Relaxed structures from a DFT study of randomly placed Zr atoms on Al sites in ZrAl (Cmcm); 6.2 per 100 lattice sites, or 12% of the Al sites

They can include metastable forms, forms that only their symmetry keeps from distorting, and reference structures, such as a clean host or a free molecule. Many lattices were held, and may come from another functional. Learned potentials proposed many of the starting structures, and made any amorphous part.

A periodic cell (84 Al and 108 Zr atoms), relaxed in PBEsol with the lattice free:
192
Lattice="-6.5589 10.9117 8.7425 6.5523 10.9154 -8.7529 -13.1332 0.008 -8.765" pbc="T T T"
Al -8.291 11.667 -14.253
Al -4.87 11.652 -14.3
Zr -6.559 9.165 -14.194
Zr -6.564 12.559 -12.192
Zr -3.268 12.799 -12.153
Al -9.929 4.695 -12.099
Zr -8.178 7.198 -12.148
Al -8.262 10.114 -12.096
Al -4.823 10.173 -12.107
Zr -1.678 10.08 -12.02
Zr -9.835 12.65 -12.023
Al -9.763 15.561 -12.04
Al -9.815 6.256 -9.97
Zr -6.513 9.167 -9.987
Zr -11.516 3.773 -9.878
Al -6.571 6.249 -9.946
Zr -9.862 9.199 -9.931
Al -8.112 11.642 -9.932
Al -11.58 11.691 -9.914
Zr -4.814 11.862 -9.88
Zr -8.087 14.509 -9.916
Zr -11.492 14.62 -9.854
Al -9.703 17.073 -9.865
Al -1.685 11.728 -9.761
Zr -1.689 14.601 -9.779
Al -6.72 17.185 -9.809
Zr -3.334 9.145 -9.719
Zr -0.026 9.138 -9.729
Al 1.593 11.662 -9.735
Zr -4.885 14.8 -9.669
Zr -11.509 7.227 -7.853
Zr -9.814 1.791 -7.754
Al -9.736 4.73 -7.785
Al -6.668 4.743 -7.768
Zr -8.185 7.271 -7.784
Al -8.165 10.16 -7.768
Zr -9.86 12.658 -7.85
Zr -11.464 20.884 -7.787
Al -13.169 4.713 -7.694
Al -3.269 4.736 -7.731
Zr -4.976 7.218 -7.721
Al -11.465 10.162 -7.716
Zr -13.102 12.66 -7.656
Zr -6.576 12.771 -7.703
Al -13.182 15.566 -7.651
Al -9.692 15.565 -7.703
Zr -11.461 17.947 -7.75
Zr -13.123 1.778 -7.634
Zr -1.662 7.244 -7.646
Al -5.055 10.148 -7.648
Al 1.623 10.135 -7.61
Al 4.928 10.128 -7.617
Al -1.627 10.187 -7.622
Zr -0.005 12.696 -7.592
Zr 3.279 12.672 -7.637
Al -6.632 15.701 -7.617
Al -3.262 15.653 -7.557
Zr -8.258 18.237 -7.596
Zr -3.3 12.705 -7.511
Zr -11.4 3.666 -5.695
Zr -5.008 3.811 -5.661
Zr -3.334 9.18 -5.558
Zr -11.392 14.544 -5.585
Zr -9.797 20.043 -5.557
Al -8.127 0.844 -5.521
Zr -14.732 3.701 -5.495
Zr -8.185 3.723 -5.489
Zr -1.696 3.677 -5.549
Al -6.618 6.248 -5.511
Al -3.364 6.22 -5.541
Al 0.008 6.19 -5.52
Al -13.049 6.265 -5.538
Zr -9.978 6.394 -5.481
Zr -13.02 9.137 -5.5
Zr -0.013 9.132 -5.486
Zr 3.249 9.124 -5.47
Zr -9.825 9.285 -5.533
Al -5.067 11.645 -5.481
Al -14.736 11.68 -5.506
Al -11.426 11.698 -5.526
Al -1.629 11.679 -5.462
Al 1.688 11.671 -5.468
Zr -8.229 11.873 -5.521
Zr -4.99 14.543 -5.477
Al -13.016 17.12 -5.488
Al -9.916 17.114 -5.498
Al -6.445 17.187 -5.466
Zr -6.538 20.071 -5.543
Zr -6.646 9.106 -5.438
Zr -14.775 14.627 -5.435
Zr -1.661 14.642 -5.437
Zr 1.643 14.58 -5.421
Zr -8.186 14.786 -5.351
Al 0.088 17.113 -5.423
Al -3.393 17.17 -5.394
Zr -1.705 7.057 -3.367
Zr -14.797 7.261 -3.382
Al -14.744 10.149 -3.37
Zr -13.106 12.689 -3.391
Zr -3.383 12.723 -3.414
Zr 0.018 12.698 -3.367
Al -13.008 15.6 -3.355
Zr -8.199 18.011 -3.352
Zr -3.366 4.491 -3.278
Zr -12.879 4.602 -3.345
Al -6.493 4.72 -3.261
Al -0.059 4.658 -3.316
Zr -8.168 7.228 -3.282
Zr 1.529 7.231 -3.279
Zr -4.901 7.257 -3.252
Al -4.877 10.129 -3.279
Al 1.592 10.138 -3.303
Al -11.481 10.183 -3.331
Al -8.234 10.179 -3.278
Zr -16.415 12.665 -3.345
Al -9.955 15.635 -3.29
Al -3.346 15.64 -3.267
Al -0.025 15.577 -3.267
Zr -11.416 18.221 -3.287
Zr -1.592 18.159 -3.288
Al -9.836 4.737 -3.237
Zr -1.732 9.942 -3.244
Zr -9.885 12.712 -3.234
Zr -6.532 12.687 -3.236
Al -6.44 15.623 -3.239
Zr 1.655 17.952 -3.178
Zr -4.987 18.234 -3.168
Al -5.069 21.102 -3.186
Zr -3.291 1.611 -3.084
Zr -6.566 1.87 -3.146
Zr -11.488 7.267 -3.06
Zr -14.768 14.603 -1.279
Zr -16.232 9.115 -1.153
Zr -13.129 9.176 -1.156
Zr -9.906 9.171 -1.173
Al -14.686 11.7 -1.198
Al -11.581 11.693 -1.168
Zr -8.227 14.633 -1.164
Al -6.626 6.218 -1.057
Al -0.104 6.2 -1.116
Zr -6.564 9.151 -1.145
Al -8.172 11.679 -1.135
Al -4.908 11.662 -1.078
Al -18.096 11.787 -1.142
Zr -1.71 11.776 -1.131
Zr -11.49 14.618 -1.106
Zr -1.68 14.643 -1.115
Al -6.603 17.121 -1.075
Al -0.079 17.068 -1.068
Al -9.831 17.158 -1.12
Al -3.239 17.173 -1.071
Zr -0.121 19.983 -1.069
Zr -3.302 20.113 -1.076
Al -1.61 0.728 -1.016
Zr -1.628 3.636 -1.025
Al -9.667 6.25 -1.027
Al -3.27 6.189 -1.034
Zr 0.042 9.098 -1.042
Zr -4.867 14.545 -1.038
Zr -4.959 3.678 -0.949
Zr -3.369 9.109 -0.883
Zr -9.854 12.734 0.9
Zr -11.419 7.276 1.022
Al -14.755 10.217 1.032
Al -11.488 10.174 1.025
Zr -13.147 12.75 0.974
Al -3.277 4.675 1.141
Zr -4.965 7.252 1.074
Zr -8.387 10.032 1.136
Al -1.55 10.117 1.141
Al -5.084 10.151 1.131
Zr -6.628 12.66 1.101
Al -6.602 15.577 1.053
Al -3.254 15.611 1.113
Zr -4.946 18.138 1.061
Al -6.575 4.687 1.154
Zr -1.653 7.198 1.174
Zr -3.32 12.627 1.158
Zr -1.584 18.149 1.176
Zr -8.186 7.147 1.266
Zr -3.276 9.149 3.198
Zr -4.965 14.579 3.219
Al -3.369 6.202 3.288
Zr -6.629 9.125 3.315
Al -8.33 11.711 3.335
Al -4.953 11.665 3.286
Zr -11.469 11.846 3.274
Al -3.358 17.139 3.272
Zr -9.964 9.166 3.459
Zr -6.632 12.709 5.448
Zr -4.919 9.97 5.52
Al -8.148 10.151 5.516

A periodic cell (84 Al and 108 Zr atoms), relaxed in PBEsol with the lattice free:
192
Lattice="9.8282 -10.922 -0.014 9.8294 10.9229 0.0069 -0.0062 0.0162 17.5158" pbc="T T T"
Zr 9.687 -9.18 0.964
Al 1.72 -0.807 1.044
Zr 11.52 7.154 1.029
Zr 6.562 -6.41 1.094
Zr 14.571 -0.939 1.062
Al 17.867 -0.829 1.07
Al 4.804 -0.746 1.142
Zr 6.522 1.61 1.092
Zr 16.317 1.581 1.139
Zr 3.374 1.86 1.068
Zr 6.412 4.523 1.083
Al 9.741 4.731 1.114
Al 13.249 4.719 1.113
Zr 8.097 7.239 1.094
Al 9.769 -6.216 1.163
Al 13.142 -6.189 1.169
Zr 4.927 -3.62 1.199
Al 11.531 -0.76 1.196
Al 8.189 -0.747 1.196
Zr 9.766 1.82 1.219
Zr 13.214 1.852 1.187
Zr 14.75 -3.753 1.285
Zr 11.511 -3.66 1.278
Zr 8.224 -3.63 1.322
Zr 1.577 0.963 3.233
Zr 9.82 9.182 3.206
Zr 3.243 -1.783 3.344
Zr 9.841 -1.76 3.341
Zr 6.493 -1.725 3.349
Al 4.851 0.753 3.332
Al 8.148 0.771 3.347
Al 11.506 0.798 3.324
Al 18.065 0.755 3.3
Zr 8.198 3.687 3.332
Zr 11.485 3.737 3.251
Al 13.082 6.241 3.295
Al 9.849 6.271 3.252
Zr 8.264 -7.269 3.392
Zr 11.466 -7.083 3.363
Al 6.548 -4.693 3.368
Al 9.848 -4.68 3.388
Al 13.104 -4.706 3.41
Zr 16.388 -1.761 3.396
Al 14.721 0.722 3.375
Zr 4.81 3.642 3.423
Zr 14.749 3.682 3.371
Al 6.576 6.192 3.368
Zr 13.114 -1.795 3.485
Zr 9.819 1.777 5.435
Al 9.849 4.712 5.423
Al 6.553 -6.218 5.499
Al 9.837 -6.196 5.537
Zr 4.884 -3.682 5.49
Zr 8.194 -3.682 5.509
Zr 11.461 -3.667 5.542
Zr 14.761 -3.686 5.534
Al 4.88 -0.764 5.522
Al 8.173 -0.777 5.489
Al 1.602 -0.723 5.481
Al 11.437 -0.745 5.507
Al 18.047 -0.741 5.483
Zr 3.284 1.803 5.528
Zr 6.517 1.752 5.533
Zr 13.104 1.783 5.522
Zr 16.394 1.78 5.495
Al 6.513 4.683 5.486
Al 13.119 4.705 5.452
Zr 8.209 7.239 5.458
Zr 11.471 7.246 5.452
Zr 9.807 -9.116 5.569
Al 13.101 -6.203 5.559
Al 14.791 -0.75 5.566
Zr 8.182 -7.213 7.646
Al 6.539 -4.675 7.639
Zr 3.197 -1.809 7.648
Zr 6.523 -1.755 7.644
Zr 13.103 -1.746 7.647
Al 8.192 0.756 7.626
Al 11.439 0.771 7.634
Zr 8.168 3.655 7.558
Zr 11.501 3.665 7.568
Al 13.075 6.218 7.634
Zr 11.466 -7.213 7.686
Al 9.813 -4.671 7.662
Al 13.123 -4.667 7.674
Zr 16.458 -1.804 7.678
Zr 9.818 -1.747 7.666
Al 1.702 0.799 7.681
Al 4.862 0.777 7.701
Al 14.771 0.798 7.698
Al 17.966 0.803 7.669
Zr 4.936 3.722 7.691
Zr 14.719 3.733 7.652
Al 6.591 6.211 7.653
Zr 9.849 6.397 7.719
Zr 9.84 9.319 7.705
Zr 9.839 -9.166 9.786
Al 6.529 -6.218 9.788
Al 9.814 -6.236 9.772
Al 13.113 -6.204 9.808
Zr 4.875 -3.709 9.795
Zr 8.173 -3.692 9.789
Zr 11.466 -3.652 9.768
Zr 14.786 -3.728 9.835
Al 4.848 -0.772 9.841
Al 8.111 -0.76 9.778
Al 14.763 -0.783 9.823
Al 11.515 -0.746 9.788
Al 18.013 -0.683 9.848
Zr 9.804 1.666 9.81
Zr 6.594 1.812 9.809
Zr 13.038 1.827 9.806
Zr 9.833 4.556 9.83
Al 6.611 4.696 9.846
Al 13.074 4.72 9.837
Zr 8.065 7.363 9.848
Al 1.684 -0.692 9.871
Zr 3.259 1.816 9.888
Zr 16.408 1.809 9.854
Zr 11.638 7.368 9.876
Zr 9.82 -1.779 11.821
Zr 8.184 -7.198 11.923
Zr 11.472 -7.244 11.898
Al 6.5 -4.713 11.932
Al 9.883 -4.735 11.877
Al 13.059 -4.673 11.947
Zr 6.535 -1.791 11.929
Al 14.742 0.784 11.94
Zr 16.461 -1.822 11.979
Zr 13.065 -1.742 11.984
Al 8.151 0.726 11.991
Al 4.926 0.795 12.017
Al 11.438 0.769 11.966
Al 18.047 0.804 12.017
Zr 4.903 3.744 12.004
Zr 14.74 3.713 11.997
Al 6.603 6.19 12.032
Zr 9.848 6.402 11.992
Zr 3.241 -1.78 12.087
Al 1.626 0.786 12.057
Zr 8.193 3.65 12.116
Zr 11.482 3.681 12.074
Al 13.144 6.243 12.066
Zr 9.84 9.288 12.058
Zr 8.262 -3.8 13.966
Zr 11.365 -3.584 14.049
Al 6.586 -6.237 14.146
Al 13.014 -6.201 14.121
Zr 14.727 -3.7 14.059
Al 11.312 -0.724 14.107
Al 14.821 -0.745 14.068
Zr 13.102 1.76 14.088
Zr 16.398 1.804 14.111
Zr 5.023 -3.665 14.185
Zr 8.292 -0.961 14.248
Al 4.988 -0.758 14.195
Al 17.981 -0.765 14.198
Zr 6.611 1.727 14.232
Zr 3.231 1.814 14.182
Zr 9.767 1.829 14.167
Al 6.543 4.661 14.227
Al 13.106 4.707 14.216
Zr 9.821 -9.245 14.294
Zr 9.874 -6.292 14.265
Al 1.648 -0.761 14.271
Al 9.857 4.743 14.278
Zr 8.143 7.222 14.264
Zr 11.53 7.228 14.316
Zr 13.031 -1.674 16.121
Zr 16.304 -1.829 16.279
Al 14.732 0.74 16.292
Zr 14.709 3.608 16.276
Zr 4.79 3.674 16.301
Zr 8.194 -7.336 16.405
Zr 6.781 -4.545 16.427
Zr 13.054 -4.528 16.383
Zr 3.348 -1.832 16.368
Al 17.887 0.703 16.379
Al 1.71 0.756 16.443
Al 4.832 0.766 16.379
Zr 11.475 0.894 16.439
Zr 8.239 3.685 16.397
Al 6.45 6.215 16.367
Al 13.287 6.225 16.429
Al 9.794 6.282 16.444
Zr 11.51 -7.228 16.516
Al 9.867 -4.653 16.523
Al 8.275 0.761 16.476
Zr 11.488 3.865 16.492
Zr 9.783 9.2 16.451
Zr 9.856 -1.837 16.621
Zr 6.515 -1.621 16.56

A periodic cell (84 Al and 108 Zr atoms), relaxed in PBEsol with the lattice free:
192
Lattice="6.5476 0.0157 -13.1669 13.1334 -0.0147 8.7982 -1.636 -16.3772 0.0204" pbc="T T T"
Zr 4.902 -14.779 -12.163
Zr 4.999 -11.838 -11.996
Zr 6.576 -9.163 -11.982
Al 6.582 -6.221 -12.023
Zr 6.593 -15.404 -9.854
Zr 8.248 -7.164 -9.886
Al 6.574 -4.644 -9.865
Al 9.953 -4.625 -9.857
Zr 6.593 -1.707 -9.911
Al 3.342 -15.617 -9.836
Zr 6.666 -12.512 -9.752
Al 4.89 -10.103 -9.782
Al 8.315 -10.07 -9.8
Zr 4.938 -7.182 -9.827
Zr 9.895 -1.666 -9.778
Zr 9.813 -12.625 -9.721
Zr 6.579 -9.12 -7.67
Al 3.231 -6.198 -7.733
Al 6.598 -6.196 -7.707
Al 9.807 -6.193 -7.665
Zr 4.889 -3.684 -7.692
Zr 8.243 -3.654 -7.729
Al 4.88 -0.766 -7.693
Al 8.164 -0.73 -7.653
Zr 4.878 -14.585 -7.583
Al 11.573 -11.682 -7.556
Al 4.938 -11.636 -7.638
Al 8.21 -11.614 -7.592
Zr 3.239 -9.127 -7.633
Zr 9.882 -9.125 -7.567
Zr 13.205 -9.107 -7.571
Al 13.202 -6.2 -7.557
Zr 11.515 -3.666 -7.603
Al 11.597 -0.72 -7.585
Zr 8.289 -14.586 -7.547
Zr 11.626 -14.561 -7.49
Zr 3.249 -12.651 -5.55
Zr 4.859 -7.185 -5.613
Al 3.163 -4.654 -5.558
Al 6.554 -4.642 -5.589
Al 3.178 -15.575 -5.512
Al 6.569 -15.59 -5.49
Zr 6.556 -12.658 -5.469
Zr 9.838 -12.671 -5.456
Al 4.891 -10.125 -5.527
Al 8.206 -10.125 -5.485
Zr 8.19 -7.166 -5.487
Zr 11.496 -7.248 -5.53
Al 9.858 -4.67 -5.53
Zr 3.184 -1.769 -5.537
Zr 6.511 -1.715 -5.547
Zr 9.875 -1.729 -5.528
Al 13.22 -15.652 -5.371
Al 16.342 -15.664 -5.435
Al 9.924 -15.585 -5.421
Zr 16.466 -12.731 -5.357
Al 11.536 -10.163 -5.416
Al 13.086 -4.687 -5.399
Al 16.408 -4.741 -5.353
Zr 13.166 -1.765 -5.393
Zr 16.436 -1.813 -5.444
Zr 13.111 -12.725 -5.253
Al 14.756 -10.162 -5.334
Zr 14.785 -7.218 -5.32
Zr 6.536 -9.08 -3.483
Al 6.391 -6.144 -3.469
Al 4.832 -11.665 -3.372
Zr 3.227 -9.099 -3.404
Zr 9.84 -9.115 -3.372
Al 3.253 -6.177 -3.372
Al 9.967 -6.191 -3.405
Zr 8.184 -3.851 -3.358
Zr 4.886 -3.605 -3.445
Al 4.868 -0.713 -3.401
Zr 1.591 -14.57 -3.341
Zr 4.911 -14.618 -3.343
Zr 8.196 -14.59 -3.317
Zr 11.512 -14.616 -3.255
Al 8.226 -11.656 -3.297
Al 1.655 -11.641 -3.33
Al 13.028 -6.237 -3.273
Zr 1.627 -3.697 -3.288
Zr 11.416 -3.579 -3.338
Zr 8.198 -0.912 -3.289
Al 11.462 -0.712 -3.301
Zr 14.833 -14.585 -3.161
Al 11.383 -11.706 -3.219
Al 14.856 -11.686 -3.167
Zr 13.105 -9.197 -3.161
Zr 16.441 -9.143 -3.175
Al 16.465 -6.231 -3.2
Zr 14.761 -3.726 -3.239
Zr 18.087 -3.702 -3.24
Al 14.834 -0.786 -3.236
Al 17.976 -0.801 -3.246
Zr 8.137 -7.04 -1.435
Zr 4.902 -7.185 -1.281
Al 0.034 -15.641 -1.155
Al 3.187 -15.584 -1.174
Zr 0.079 -12.676 -1.168
Zr 3.281 -12.691 -1.151
Zr 11.395 -7.341 -1.168
Al 9.901 -4.753 -1.208
Al 6.416 -4.699 -1.225
Zr 3.291 -1.765 -1.228
Zr 6.38 -1.762 -1.223
Al 9.862 -15.568 -1.089
Al 13.094 -15.596 -1.067
Al 6.599 -15.547 -1.1
Zr 13.114 -12.652 -1.1
Zr 6.51 -12.585 -1.103
Al 11.351 -10.202 -1.066
Al 1.725 -10.111 -1.081
Zr 4.978 -10.009 -1.093
Zr 8.142 -9.915 -1.067
Zr 14.734 -7.193 -1.126
Al 3.326 -4.657 -1.121
Al 13.035 -4.672 -1.147
Al 16.416 -4.673 -1.081
Zr 9.931 -1.77 -1.13
Zr 16.407 -1.769 -1.051
Zr 13.08 -1.727 -1.121
Zr 9.754 -12.681 -1.008
Al 14.791 -10.135 -1.02
Zr 1.735 -7.214 -1.036
Al 0.1 -4.694 -1.022
Zr 16.436 -12.723 -0.937
Zr 4.941 -14.559 0.973
Zr 1.636 -14.506 0.991
Zr 13.022 -9.13 1.027
Al 13.044 -6.209 1.01
Zr 8.173 -3.98 0.979
Zr 14.694 -3.709 1.033
Zr 11.348 -3.581 0.958
Al 4.897 -0.734 1.014
Zr 8.165 -14.669 1.147
Zr 11.459 -14.625 1.12
Zr 14.755 -14.61 1.084
Al 11.541 -11.736 1.115
Al 14.683 -11.676 1.131
Al 1.704 -11.618 1.124
Zr 6.51 -6.413 1.088
Zr 9.882 -6.393 1.146
Al 3.421 -6.161 1.118
Zr 1.726 -3.704 1.145
Zr 5.013 -3.601 1.09
Zr 8.062 -0.991 1.071
Al 1.745 -0.787 1.057
Al 14.748 -0.756 1.07
Al 11.418 -0.728 1.085
Al 4.834 -11.664 1.191
Al 8.127 -11.742 1.176
Zr 3.379 -9.035 1.202
Zr 9.846 -9.323 1.283
Zr 6.553 -9.252 1.409
Zr 14.686 -7.171 3.244
Zr 13.081 -1.704 3.223
Al 9.883 -15.629 3.317
Al 13.086 -15.614 3.301
Zr 3.505 -15.512 3.291
Zr 6.436 -12.794 3.312
Zr 9.892 -12.712 3.265
Zr 13.117 -12.738 3.341
Al 11.59 -10.26 3.341
Al 14.624 -10.105 3.289
Zr 11.646 -7.405 3.32
Al 9.819 -4.637 3.35
Zr 12.862 -4.604 3.311
Al 6.546 -15.699 3.354
Al 8.174 -10.319 3.407
Zr 8.149 -7.308 3.436
Al 6.544 -4.742 3.377
Zr 6.565 -1.869 3.423
Zr 9.91 -1.755 3.376
Al 4.887 -10.211 3.455
Zr 4.965 -7.276 3.493
Zr 8.232 -14.809 5.51
Zr 11.427 -14.601 5.535
Al 11.488 -11.749 5.541
Zr 9.86 -9.366 5.541
Zr 9.972 -6.397 5.497
Al 11.57 -0.797 5.529
Al 14.679 -0.786 5.467
Zr 8.204 -11.945 5.631
Zr 13.093 -9.171 5.598
Al 13.174 -6.251 5.597
Al 8.224 -0.829 5.56
Zr 8.25 -3.739 5.662
Zr 11.462 -3.676 5.718
Al 11.521 -10.191 7.757
Zr 11.541 -7.261 7.816
Zr 13.134 -1.776 7.786
